Relaxed crystal structures

CaBe3O4 (C2221), relaxed in r2SCAN:
{"group": "C222_1", "cell": {"a": 5.416, "b": 7.901, "c": 6.876}, "sites": [["Ca", "4a", 0.1423, 0, 0], ["Be", "4b", 0, 0.6273, 0.25], ["Be", "8c", 0.2042, 0.3587, 0.0232], ["O", "8c", 0.0607, 0.2712, 0.5448], ["O", "8c", 0.2304, 0.4848, 0.8251]]}
